Relaxed structures from a DFT study of these cases:
- an O vacancy with added Cl near the interface of orthorhombic Hf0.5Zr0.5O2(100) on amorphous SiO2
- an O vacancy near the interface of orthorhombic Hf0.5Zr0.5O2(100) on amorphous SiO2

They can include metastable forms and reference structures, such as a clean host or a free molecule. Learned potentials proposed many of the starting structures, and made any amorphous part.

A periodic cell (ClHf25O173Si37Zr25, charge +1), relaxed in r2SCAN:
261
Lattice="11.3069 0 0 0.0483 11.343 0 0 0 25.8547" pbc="T T T"
O 9.671 7.995 0.036
O 11.177 10.266 0.038
O 6.711 1.067 0.131
O 2.876 6.012 0.137
O 9.284 1.849 0.227
O 4.947 7.641 0.229
O 0.336 6.781 0.324
O 7.255 8.836 0.27
O 4.868 4.11 0.391
O 2.434 10.921 0.378
Zr 2.411 1.834 0.95
Zr 9.099 4.112 0.918
Hf 1.089 4.968 0.92
Hf 3.553 9.308 1.067
Zr 11.282 8.605 1.205
Hf 5.901 2.766 1.339
Zr 4.632 5.831 1.285
Zr 6.819 10.701 1.258
Hf 10.442 0.604 1.419
Hf 8.217 7.392 1.414
O 8.781 10.726 1.74
O 4.242 1.586 1.781
O 10.905 3.678 1.801
O 6.58 6.184 1.859
O 1.858 8.438 1.875
O 7.674 3.313 2.407
O 2.013 3.404 2.43
O 5.318 10.076 2.407
O 0.917 1.082 2.458
O 3.184 5.577 2.647
O 8.883 5.597 2.582
O 9.902 7.917 2.577
O 6.476 1.015 2.728
O 4.15 7.909 2.672
O 11.021 10.231 2.686
O 0.686 6.119 2.942
O 5.272 4.018 2.998
O 7.474 8.642 2.993
O 3.001 10.717 3.026
O 9.766 1.615 3.092
Zr 4.592 0.498 3.616
Zr 0.243 2.847 3.599
Zr 7.043 5.104 3.639
Zr 2.403 7.317 3.611
Zr 9.251 9.686 3.725
Hf 7.934 1.8 4.005
Hf 3.412 4.07 4.003
Hf 10.288 6.29 4.015
Hf 5.636 8.575 3.97
Hf 1.244 10.879 3.975
O 3.472 1.975 4.453
O 10.303 4.224 4.509
O 5.806 6.51 4.482
O 1.233 8.786 4.499
O 8.066 11.089 4.525
O 0.488 1.274 5.035
O 5.042 10.322 5.037
O 7.277 3.54 5.054
O 2.743 5.802 5.122
O 9.553 8.08 5.074
O 1.652 3.552 5.21
O 8.442 5.819 5.235
O 6.152 1.282 5.318
O 3.941 8.065 5.297
O 10.694 10.371 5.26
O 4.667 4.238 5.718
O 0.165 6.506 5.724
O 6.943 8.794 5.697
O 2.449 11.061 5.726
O 9.145 1.999 5.752
Zr 2.296 1.795 6.268
Zr 9.085 4.069 6.291
Zr 4.556 6.326 6.286
Zr 0.069 8.62 6.266
Zr 6.812 10.873 6.29
Hf 10.341 0.608 6.593
Hf 5.85 2.86 6.643
Hf 1.357 5.123 6.646
Hf 8.104 7.413 6.602
Hf 3.616 9.658 6.638
O 1.913 8.496 7.135
O 4.127 1.73 7.178
O 10.926 3.977 7.166
O 6.401 6.239 7.151
O 8.655 10.804 7.167
O 0.795 1.127 7.618
O 7.606 3.421 7.727
O 3.134 5.633 7.706
O 9.875 7.942 7.662
O 5.372 10.21 7.674
O 11.039 10.202 7.806
O 1.997 3.368 7.878
O 8.774 5.669 7.868
O 6.5 1.133 7.967
O 4.232 7.966 7.959
O 9.724 1.734 8.409
O 5.25 3.948 8.422
O 0.74 6.245 8.362
O 7.474 8.53 8.376
O 3.019 10.819 8.373
Zr 0.168 2.841 8.887
Zr 6.917 5.233 8.932
Zr 2.459 7.404 8.922
Zr 9.206 9.713 8.857
Zr 4.697 0.625 8.957
Hf 10.191 6.425 9.202
Hf 1.178 10.879 9.175
Hf 7.883 1.915 9.325
Hf 3.449 4.029 9.3
Hf 5.664 8.66 9.355
O 1.24 8.803 9.672
O 5.667 6.579 9.811
O 10.389 4.353 9.906
O 3.488 1.974 9.957
O 8.253 11.256 9.982
O 0.545 1.251 10.19
O 2.738 5.777 10.289
O 9.548 8.134 10.253
O 5.076 10.44 10.274
O 10.672 10.362 10.301
O 1.552 3.529 10.45
O 7.276 3.702 10.429
O 8.402 5.949 10.409
O 6.146 1.45 10.623
O 3.905 8.173 10.766
O 0.058 6.545 11.032
O 6.937 8.912 11.029
O 9.127 2.199 11.103
O 4.603 4.244 11.092
O 2.215 10.947 11.095
Zr 0.083 8.656 11.427
Zr 9.063 4.238 11.453
Hf 9.834 0.349 11.596
Zr 2.152 1.704 11.558
Zr 4.402 6.337 11.618
Hf 1.212 5.053 11.693
Zr 6.649 10.949 11.69
Hf 8.167 7.527 11.863
Hf 5.957 3.037 12.122
Hf 3.249 9.681 12.248
O 6.384 6.136 12.284
O 1.742 8.44 12.367
O 8.371 11.043 12.602
O 10.804 4.311 12.799
O 2.521 6.08 12.84
O 10.852 10.256 12.826
O 3.489 0.978 12.915
O 2.213 3.474 12.928
O 8.796 5.786 12.931
O 9.857 8.087 12.921
O 6.057 1.236 13.14
Cl 0.132 1.49 13.077
O 5.132 10.335 13.12
O 7.667 3.649 13.289
O 4.742 3.525 13.633
O 4.615 7.253 13.556
O 7.25 8.097 13.618
Si 4.761 0.471 13.799
Si 6.17 6.944 13.751
Si 10.274 9.268 13.976
Si 8 5.023 14.099
Si 3.24 3.586 14.21
O 2.711 9.966 14.191
Si 10.932 4.564 14.4
Si 2.225 6.213 14.468
O 0.602 5.821 14.556
O 6.799 5.808 14.827
O 0.265 8.845 14.821
O 0.05 3.224 15.111
O 3.037 4.968 15.063
O 9.127 9.627 15.055
O 9.388 5.012 15.209
Si 1.837 9.074 15.191
O 2.862 2.446 15.322
O 2.435 7.557 15.287
O 4.689 0.675 15.414
O 0.407 0.556 15.98
Si 11.204 2.061 16.232
Si 4.019 1.886 16.304
O 9.606 1.936 16.497
O 5.039 3.146 16.505
O 9.616 7.467 16.475
Si 9.195 9.069 16.579
O 1.723 9.739 16.685
Si 9.579 5.907 16.776
Si 0.504 10.71 17.116
O 7.47 3.074 17.345
O 10.902 5.178 17.311
O 7.757 9.196 17.343
O 10.387 9.903 17.301
O 0.631 2.748 17.5
Si 5.982 3.539 17.748
O 3.524 1.496 17.812
Si 8.759 2.262 17.835
O 8.419 5.535 17.769
O 5.975 5.119 18.15
Si 11.13 3.877 18.314
O 0.693 0.152 18.51
O 8.325 0.903 18.572
O 9.712 3.215 18.763
Si 7.074 8.936 18.821
Si 7.265 5.81 18.877
O 5.518 2.657 19.017
O 7.346 7.382 19.145
O 5.472 9.057 19.145
Si 4.135 1.857 19.296
O 0.705 4.324 19.542
O 1.359 6.917 19.729
O 7.807 9.973 19.816
Si 8.501 0.057 19.941
O 0.661 9.405 19.918
Si 0.331 10.97 19.983
O 4.496 0.494 20.061
O 7.499 5.094 20.302
O 10.084 11.153 20.267
O 3.268 2.722 20.379
Si 1.229 5.492 20.488
O 3.134 8.777 20.471
Si 1.593 8.289 20.566
Si 4.744 8.835 20.603
O 2.691 5.162 21.044
O 1.054 0.428 21.132
O 7.926 0.932 21.143
O 5.134 4.355 21.164
O 5.253 7.482 21.336
Si 3.622 3.923 21.448
Si 6.643 4.653 21.615
O 5.185 10 21.646
Si 4.666 0.194 21.653
O 0.191 5.622 21.717
O 1.025 8.068 22.077
O 7.324 3.313 22.179
Si 7.228 1.718 22.335
O 3.286 0.353 22.427
O 5.697 1.205 22.382
Si 1.719 0.639 22.574
O 6.562 5.797 22.762
Si 0.448 6.749 22.853
Si 5.51 7.031 22.875
O 3.457 3.648 23.043
O 1.446 2.133 23.139
O 4.133 6.675 23.64
O 8.016 1.397 23.72
O 10.398 6.86 23.709
O 1.207 10.924 23.677
O 1.632 6.314 23.838
O 6.199 8.221 23.754
Si 2.552 2.846 24.129
Si 2.871 6.973 24.655
O 3.33 1.728 24.981
Si 7.901 1.896 25.232
O 2.706 8.5 25.157
Si 10.183 6.461 25.28
Si 5.882 8.671 25.257
Si 1.127 11.099 25.264
O 1.881 3.589 25.466
O 10.679 4.807 25.497
O 7.43 3.402 25.61
O 5.207 10.099 25.633
O 0.583 1.228 25.782
O 8.633 5.903 25.816

A periodic cell (ClHf25O173Si37Zr25, charge +1), relaxed in r2SCAN:
261
Lattice="11.3069 0 0 0.0483 11.343 0 0 0 25.8547" pbc="T T T"
O 11.179 10.269 0.009
O 6.729 1.058 0.127
O 2.865 6.008 0.131
O 9.304 1.861 0.25
O 4.936 7.653 0.207
O 7.256 8.829 0.245
O 0.332 6.766 0.299
O 4.875 4.102 0.379
O 2.436 10.917 0.352
Zr 2.426 1.827 0.928
Zr 9.116 4.102 0.906
Hf 1.09 4.96 0.91
Hf 3.552 9.304 1.046
Zr 11.298 8.599 1.157
Zr 6.837 10.69 1.242
Hf 5.916 2.762 1.324
Zr 4.643 5.835 1.251
Hf 10.467 0.597 1.404
Hf 8.232 7.385 1.379
O 8.802 10.719 1.719
O 4.261 1.575 1.756
O 10.92 3.668 1.796
O 6.592 6.18 1.833
O 1.862 8.428 1.866
O 0.942 1.073 2.439
O 7.697 3.302 2.397
O 2.034 3.396 2.423
O 5.336 10.068 2.388
O 9.925 7.907 2.537
O 3.224 5.568 2.635
O 8.9 5.591 2.56
O 4.166 7.903 2.639
O 6.496 1.007 2.716
O 11.046 10.219 2.659
O 0.712 6.098 2.916
O 5.301 3.996 2.989
O 7.498 8.642 2.959
O 3.021 10.703 2.994
O 9.794 1.602 3.086
Zr 4.611 0.492 3.588
Zr 0.272 2.837 3.583
Zr 7.065 5.094 3.614
Zr 2.428 7.306 3.588
Zr 9.277 9.677 3.689
Hf 5.657 8.569 3.931
Hf 1.266 10.868 3.948
Hf 7.961 1.795 3.983
Hf 3.439 4.059 3.986
Hf 10.313 6.281 3.983
O 3.497 1.964 4.432
O 10.337 4.218 4.492
O 5.832 6.507 4.451
O 1.256 8.778 4.478
O 8.099 11.081 4.5
O 0.517 1.264 5.013
O 7.31 3.534 5.038
O 9.582 8.072 5.038
O 5.075 10.315 5.005
O 2.766 5.79 5.099
O 1.685 3.536 5.209
O 8.476 5.81 5.204
O 3.955 8.059 5.245
O 10.718 10.365 5.239
O 6.185 1.274 5.302
O 9.174 1.992 5.74
O 4.702 4.228 5.696
O 0.192 6.498 5.698
O 6.972 8.787 5.659
O 2.485 11.06 5.689
Zr 0.088 8.611 6.232
Zr 2.323 1.78 6.252
Zr 9.124 4.061 6.265
Zr 4.591 6.321 6.251
Zr 6.863 10.866 6.254
Hf 10.38 0.607 6.572
Hf 5.89 2.856 6.618
Hf 1.379 5.113 6.626
Hf 8.131 7.405 6.561
Hf 3.663 9.657 6.58
O 6.444 6.215 7.107
O 1.942 8.519 7.103
O 4.16 1.734 7.158
O 10.957 3.955 7.154
O 8.694 10.807 7.151
O 0.829 1.111 7.587
O 9.901 7.937 7.63
O 5.415 10.207 7.626
O 7.651 3.411 7.712
O 3.166 5.624 7.663
O 8.802 5.664 7.838
O 11.071 10.191 7.786
O 2.007 3.363 7.901
O 4.287 7.958 7.863
O 6.554 1.13 7.951
O 0.766 6.249 8.331
O 7.52 8.539 8.322
O 3.067 10.8 8.337
O 9.77 1.724 8.417
O 5.294 3.933 8.399
Zr 2.504 7.436 8.844
Zr 9.245 9.715 8.836
Zr 4.758 0.607 8.915
Zr 0.184 2.839 8.91
Zr 6.973 5.205 8.899
Hf 1.227 10.834 9.13
Hf 10.214 6.414 9.159
Hf 7.926 1.919 9.328
Hf 3.487 3.999 9.255
Hf 5.715 8.666 9.275
O 5.702 6.576 9.707
O 1.245 8.785 9.653
O 3.561 1.951 9.921
O 10.413 4.351 9.872
O 8.307 11.258 9.987
O 0.652 1.212 10.129
O 2.764 5.782 10.19
O 9.575 8.137 10.226
O 5.147 10.424 10.215
O 10.715 10.377 10.296
O 7.319 3.69 10.417
O 8.447 5.931 10.408
O 6.191 1.431 10.609
O 1.657 3.502 10.556
O 3.874 8.154 10.582
O 4.627 4.261 11.047
O 0.057 6.563 10.975
O 6.978 8.906 10.963
O 9.177 2.2 11.138
O 2.353 10.871 11.106
Zr 0.08 8.67 11.414
Zr 2.238 1.57 11.484
Zr 9.096 4.252 11.523
Zr 4.459 6.357 11.461
Hf 9.814 0.328 11.601
Hf 1.295 5.192 11.572
Zr 6.651 10.93 11.678
Hf 8.207 7.512 11.837
Hf 5.969 3.036 12.092
O 6.378 6.286 12.176
O 1.736 8.316 12.345
Hf 3.313 9.479 12.289
O 10.971 4.203 12.581
O 8.356 11.049 12.612
O 2.715 5.997 12.796
O 10.803 10.21 12.835
O 9.885 8.034 12.9
O 3.494 1.166 12.982
Cl 0.286 1.328 13.035
O 8.778 5.763 12.999
O 6.079 1.263 13.134
O 5.078 10.42 13.086
O 4.602 7.625 13.246
O 7.535 3.737 13.259
O 1.966 3.579 13.375
O 7.266 8.218 13.535
O 4.674 3.529 13.562
Si 6.109 7.14 13.609
Si 4.763 0.548 13.797
Si 0.457 4.038 13.988
Si 10.249 9.201 13.991
O 2.671 9.948 14.148
Si 7.862 5.092 14.184
Si 3.332 3.649 14.391
O 0.781 5.584 14.418
Si 2.328 6.188 14.419
O 6.526 5.938 14.652
O 0.259 8.782 14.806
O 11.129 3.066 15.036
O 3.258 5.088 15.139
O 9.117 9.553 15.083
O 2.463 7.554 15.206
Si 1.817 9.051 15.168
O 4.713 0.714 15.418
O 2.921 2.523 15.481
O 8.8 4.996 15.498
O 0.364 0.461 15.948
Si 11.122 1.952 16.217
Si 4.106 1.894 16.39
O 9.548 7.388 16.491
O 9.555 1.77 16.552
O 5.119 3.165 16.564
Si 9.177 8.974 16.614
O 1.721 9.688 16.668
Si 9.437 5.802 16.779
Si 0.481 10.637 17.109
O 10.833 5.071 17.165
O 10.386 9.813 17.315
O 0.619 2.699 17.403
O 7.527 3.122 17.409
O 7.754 9.151 17.41
Si 6.053 3.595 17.816
O 3.632 1.461 17.88
Si 8.757 2.221 17.879
O 8.599 5.59 18.118
Si 11.127 3.851 18.214
O 6.07 5.169 18.22
O 0.69 0.105 18.485
O 8.219 0.901 18.617
O 9.778 3.12 18.776
Si 7.062 8.932 18.89
Si 7.326 5.835 19.046
O 5.564 2.721 19.081
O 5.449 9.067 19.169
O 7.318 7.408 19.322
Si 4.221 1.865 19.362
O 0.737 4.337 19.412
O 1.334 6.922 19.693
O 7.773 9.985 19.886
Si 8.465 0.067 19.975
O 0.614 9.402 19.955
Si 0.307 10.971 19.97
O 4.637 0.522 20.128
O 10.064 11.189 20.241
O 3.289 2.698 20.41
Si 1.213 5.476 20.412
O 7.5 5.087 20.46
O 3.102 8.768 20.458
Si 1.564 8.275 20.557
Si 4.71 8.811 20.613
O 2.673 5.153 20.99
O 1.044 0.441 21.104
O 7.926 0.96 21.182
O 5.113 4.367 21.213
O 5.212 7.449 21.339
Si 3.598 3.933 21.452
Si 4.691 0.165 21.713
Si 6.606 4.635 21.726
O 0.187 5.574 21.661
O 5.129 9.951 21.692
O 1.018 8.017 22.07
O 7.245 3.285 22.313
O 3.277 0.379 22.406
Si 7.231 1.684 22.408
Si 1.708 0.648 22.545
O 5.73 1.101 22.522
Si 0.434 6.686 22.813
O 6.506 5.786 22.862
Si 5.471 7.034 22.885
O 3.413 3.681 23.048
O 1.424 2.134 23.128
O 4.088 6.699 23.64
O 1.206 10.924 23.648
O 8.091 1.361 23.75
O 10.381 6.801 23.669
O 6.175 8.237 23.734
O 1.602 6.266 23.831
Si 2.529 2.845 24.117
Si 2.822 6.964 24.645
O 3.323 1.724 24.955
Si 7.929 1.885 25.244
Si 10.183 6.44 25.248
O 2.65 8.489 25.157
Si 5.877 8.68 25.237
Si 1.132 11.098 25.234
O 1.878 3.576 25.468
O 10.684 4.788 25.486
O 7.442 3.391 25.604
O 5.207 10.107 25.622
O 0.591 1.225 25.764
O 8.639 5.889 25.796
O 9.677 7.985 25.846

A periodic cell (ClHf25O173Si37Zr25, charge -1), relaxed in r2SCAN:
261
Lattice="11.3069 0 0 0.0483 11.343 0 0 0 25.8547" pbc="T T T"
O 9.657 7.987 0.016
O 6.732 1.044 0.087
O 2.86 6.022 0.123
O 9.3 1.849 0.23
O 4.919 7.649 0.229
O 0.323 6.773 0.308
O 7.235 8.829 0.258
O 4.864 4.103 0.352
O 2.445 10.936 0.394
Zr 2.406 1.825 0.945
Zr 9.099 4.101 0.911
Hf 1.081 4.969 0.939
Hf 3.542 9.326 1.133
Zr 11.281 8.596 1.181
Hf 5.891 2.753 1.307
Zr 4.62 5.817 1.267
Zr 6.822 10.699 1.258
Hf 10.452 0.578 1.399
Hf 8.205 7.378 1.396
O 8.787 10.698 1.7
O 4.242 1.562 1.755
O 10.906 3.658 1.78
O 6.569 6.166 1.824
O 1.842 8.415 1.879
O 0.923 1.048 2.434
O 7.666 3.285 2.371
O 2.001 3.372 2.416
O 5.328 10.042 2.413
O 8.869 5.577 2.549
O 3.161 5.541 2.61
O 9.903 7.889 2.55
O 6.47 0.994 2.687
O 4.131 7.88 2.682
O 11.018 10.206 2.66
O 5.258 3.997 2.949
O 0.673 6.081 2.911
O 7.473 8.604 2.979
O 3.005 10.668 2.994
O 9.765 1.586 3.053
Zr 4.605 0.469 3.618
Zr 0.233 2.809 3.591
Zr 7.032 5.074 3.617
Zr 2.389 7.276 3.619
Zr 9.253 9.645 3.717
Hf 7.934 1.765 3.977
Hf 3.399 4.032 3.979
Hf 10.272 6.257 3.997
Hf 5.635 8.534 3.976
Hf 1.246 10.833 3.966
O 3.465 1.935 4.418
O 5.792 6.468 4.446
O 10.287 4.191 4.456
O 1.228 8.746 4.481
O 8.054 11.047 4.482
O 0.481 1.225 5
O 7.262 3.496 4.995
O 9.536 8.037 5.048
O 5.024 10.279 5.023
O 2.726 5.753 5.087
O 1.644 3.503 5.176
O 8.431 5.778 5.198
O 10.695 10.315 5.234
O 6.134 1.234 5.261
O 3.94 8.011 5.307
O 9.143 1.945 5.69
O 4.659 4.198 5.663
O 0.161 6.464 5.681
O 6.933 8.751 5.675
O 2.45 11.012 5.694
Zr 2.274 1.748 6.267
Zr 9.068 4.019 6.265
Zr 4.537 6.267 6.289
Zr 0.047 8.568 6.269
Zr 6.798 10.829 6.279
Hf 10.329 0.555 6.577
Hf 5.825 2.811 6.608
Hf 1.332 5.065 6.626
Hf 8.085 7.362 6.597
Hf 3.599 9.608 6.649
O 4.111 1.67 7.144
O 10.917 3.91 7.09
O 6.38 6.2 7.106
O 1.886 8.459 7.117
O 8.642 10.729 7.132
O 0.792 1.051 7.576
O 7.588 3.346 7.623
O 9.857 7.873 7.633
O 3.106 5.584 7.665
O 5.364 10.149 7.651
O 8.739 5.613 7.818
O 11.014 10.139 7.799
O 6.487 1.066 7.895
O 1.968 3.316 7.851
O 4.185 7.926 7.995
O 9.723 1.655 8.303
O 5.21 3.91 8.337
O 0.713 6.194 8.315
O 3.006 10.775 8.35
O 7.453 8.466 8.367
Zr 4.706 0.566 8.942
Zr 0.124 2.807 8.891
Zr 6.906 5.152 8.907
Zr 2.408 7.326 8.929
Zr 9.193 9.629 8.86
Hf 10.159 6.318 9.207
Hf 1.168 10.814 9.164
Hf 7.906 1.815 9.261
Hf 3.427 3.988 9.294
Hf 5.649 8.574 9.383
O 1.225 8.741 9.677
O 10.323 4.288 9.754
O 5.676 6.522 9.777
O 3.502 1.92 9.947
O 8.226 11.133 9.954
O 0.572 1.203 10.141
O 7.269 3.564 10.214
O 9.524 8.053 10.236
O 5.045 10.37 10.249
O 2.741 5.739 10.253
O 10.664 10.301 10.32
O 1.543 3.495 10.428
O 8.374 5.857 10.383
O 6.156 1.331 10.543
O 9.233 2.064 10.905
O 3.962 8.115 10.897
O 4.609 4.205 11.004
O 0.058 6.474 10.995
O 2.197 10.884 11.047
O 6.908 8.818 11.069
Zr 11.326 8.579 11.443
Zr 2.139 1.646 11.524
Zr 8.947 4.094 11.481
Hf 9.798 0.269 11.616
Zr 4.46 6.22 11.65
Hf 1.196 5.006 11.732
Zr 6.611 10.864 11.67
Hf 8.109 7.372 11.877
Hf 5.962 2.929 12.051
O 6.461 5.9 12.198
Hf 3.2 9.648 12.254
O 1.688 8.4 12.366
O 10.829 3.994 12.522
O 8.313 11.012 12.61
O 7.693 3.312 12.803
O 2.61 6.048 12.755
O 3.409 0.778 12.928
O 2.255 3.359 12.875
O 8.911 5.68 12.922
O 9.789 7.991 12.917
O 10.749 10.135 12.887
O 5.975 1.114 13.06
Cl 0.178 1.295 13.084
O 5.106 10.204 13.136
O 4.752 3.453 13.584
O 4.739 6.695 13.727
O 7.24 7.741 13.678
Si 4.73 0.357 13.789
Si 6.313 6.436 13.793
O 0.604 5.618 14.044
Si 10.191 9.116 14.027
Si 10.818 4.346 14.144
Si 3.26 3.507 14.168
O 2.68 9.821 14.232
Si 2.191 6.099 14.354
Si 8.702 5.291 14.498
O 7.067 5.326 14.758
O 0.197 8.696 14.848
O 0.248 3.202 14.984
O 2.94 4.859 15.023
Si 1.763 8.943 15.2
O 9.097 9.422 15.181
O 2.971 2.388 15.322
O 2.311 7.401 15.267
O 4.776 0.636 15.402
O 9.237 6.368 15.601
O 0.703 0.69 15.998
Si 0.084 2.16 16.189
Si 4.175 1.9 16.274
O 9.791 1.978 16.47
O 5.186 3.179 16.457
O 1.643 9.661 16.68
Si 9.272 9.299 16.798
Si 9.756 6.372 17.123
Si 0.624 10.845 17.102
O 7.646 3.245 17.24
O 10.356 10.423 17.232
O 11.019 5.362 17.325
O 0.766 2.924 17.44
O 9.964 7.944 17.397
O 7.768 9.431 17.453
Si 6.149 3.671 17.658
O 3.715 1.54 17.805
Si 8.89 2.372 17.753
O 6.175 5.25 18.092
O 8.709 5.753 18.161
Si 11.227 4.024 18.255
O 0.926 0.183 18.534
O 8.312 1.068 18.509
O 9.843 3.288 18.707
Si 7.054 9.117 18.897
O 5.664 2.834 18.967
Si 7.355 5.971 18.979
O 7.28 7.556 19.226
O 5.44 9.226 19.195
Si 4.314 1.982 19.263
O 0.783 4.386 19.534
O 1.398 6.988 19.747
Si 8.519 0.248 19.887
O 0.569 9.45 19.942
O 7.766 10.183 19.896
Si 0.366 11.042 19.949
O 4.727 0.653 20.071
O 10.118 11.33 20.117
O 3.366 2.808 20.316
O 7.482 5.255 20.417
Si 1.267 5.553 20.488
O 3.08 8.916 20.495
Si 1.553 8.37 20.581
Si 4.695 8.95 20.63
O 8.029 1.174 21.097
O 2.721 5.223 21.07
O 1.045 0.446 21.159
O 5.158 4.409 21.22
O 5.185 7.576 21.344
Si 3.643 3.97 21.448
Si 4.742 0.318 21.659
Si 6.643 4.756 21.698
O 0.203 5.668 21.697
O 5.136 10.092 21.695
O 0.989 8.122 22.091
O 3.329 0.558 22.345
O 7.345 3.437 22.29
O 5.803 1.254 22.437
Si 7.309 1.832 22.351
Si 1.75 0.699 22.568
O 6.513 5.906 22.831
Si 0.427 6.784 22.847
Si 5.448 7.127 22.883
O 3.443 3.661 23.033
O 1.413 2.172 23.15
O 4.079 6.747 23.636
O 8.117 1.439 23.704
O 10.368 6.856 23.692
O 6.131 8.324 23.748
O 1.325 10.937 23.664
O 1.604 6.355 23.838
Si 2.542 2.867 24.131
Si 2.83 7.016 24.673
O 3.32 1.732 24.959
Si 7.928 1.891 25.225
O 2.658 8.534 25.187
Si 1.164 11.089 25.25
Si 10.17 6.45 25.267
Si 5.843 8.698 25.275
O 1.883 3.597 25.473
O 10.675 4.801 25.486
O 7.433 3.391 25.589
O 5.18 10.121 25.671
O 0.587 1.212 25.755
O 8.623 5.89 25.793
O 11.206 10.244 25.843
